Relaxed structures: KRb3Cl4F4

In KRb3Cl4F4, a fraction x of the Cl atoms was replaced by Br. Every composition used one cell of 12 atoms with 4 of these sites, and the atoms and the lattice relaxed.

KRb3Cl4F4 (Amm2), relaxed in r2SCAN:
{"group": "Amm2", "cell": {"a": 5.563, "b": 5.562, "c": 18.674}, "sites": [["Cl", "2a", 0, 0, 0.4435], ["Cl", "2a", 0, 0, 0.5554], ["Cl", "2b", 0.5, 0, 0.0547], ["Cl", "2b", 0.5, 0, 0.9427], ["F", "2a", 0, 0, 0.3176], ["F", "2a", 0, 0, 0.6892], ["F", "2b", 0.5, 0, 0.185], ["F", "2b", 0.5, 0, 0.8156], ["K", "2a", 0, 0, 0.8275], ["Rb", "2a", 0, 0, 0.1685], ["Rb", "2b", 0.5, 0, 0.3324], ["Rb", "2b", 0.5, 0, 0.6678]]}

KRb3BrCl3F4 (Amm2), relaxed in PBEsol:
{"group": "Amm2", "cell": {"a": 5.577, "b": 5.583, "c": 18.672}, "sites": [["Br", "2a", 0, 0, 0.4397], ["Cl", "2a", 0, 0, 0.5598], ["Cl", "2b", 0.5, 0, 0.0558], ["Cl", "2b", 0.5, 0, 0.9434], ["F", "2a", 0, 0, 0.3144], ["F", "2a", 0, 0, 0.6898], ["F", "2b", 0.5, 0, 0.1827], ["F", "2b", 0.5, 0, 0.816], ["K", "2a", 0, 0, 0.171], ["Rb", "2a", 0, 0, 0.8322], ["Rb", "2b", 0.5, 0, 0.3288], ["Rb", "2b", 0.5, 0, 0.6665]]}

KRb3Br2Cl2F4 (Amm2), relaxed in PBEsol:
{"group": "Amm2", "cell": {"a": 5.585, "b": 5.603, "c": 18.931}, "sites": [["Br", "2a", 0, 0, 0.4405], ["Br", "2b", 0.5, 0, 0.0602], ["Cl", "2a", 0, 0, 0.5589], ["Cl", "2b", 0.5, 0, 0.9416], ["F", "2a", 0, 0, 0.3157], ["F", "2a", 0, 0, 0.6887], ["F", "2b", 0.5, 0, 0.1816], ["F", "2b", 0.5, 0, 0.809], ["K", "2a", 0, 0, 0.1746], ["Rb", "2a", 0, 0, 0.8311], ["Rb", "2b", 0.5, 0, 0.3303], ["Rb", "2b", 0.5, 0, 0.6677]]}

KRb3Br3ClF4 (Amm2), relaxed in PBEsol:
{"group": "Amm2", "cell": {"a": 5.61, "b": 5.635, "c": 19.139}, "sites": [["Br", "2a", 0, 0, 0.4393], ["Br", "2b", 0.5, 0, 0.0627], ["Br", "2b", 0.5, 0, 0.9382], ["Cl", "2a", 0, 0, 0.5564], ["F", "2a", 0, 0, 0.3163], ["F", "2a", 0, 0, 0.6878], ["F", "2b", 0.5, 0, 0.1883], ["F", "2b", 0.5, 0, 0.8119], ["K", "2a", 0, 0, 0.1745], ["Rb", "2a", 0, 0, 0.8276], ["Rb", "2b", 0.5, 0, 0.3292], ["Rb", "2b", 0.5, 0, 0.6678]]}
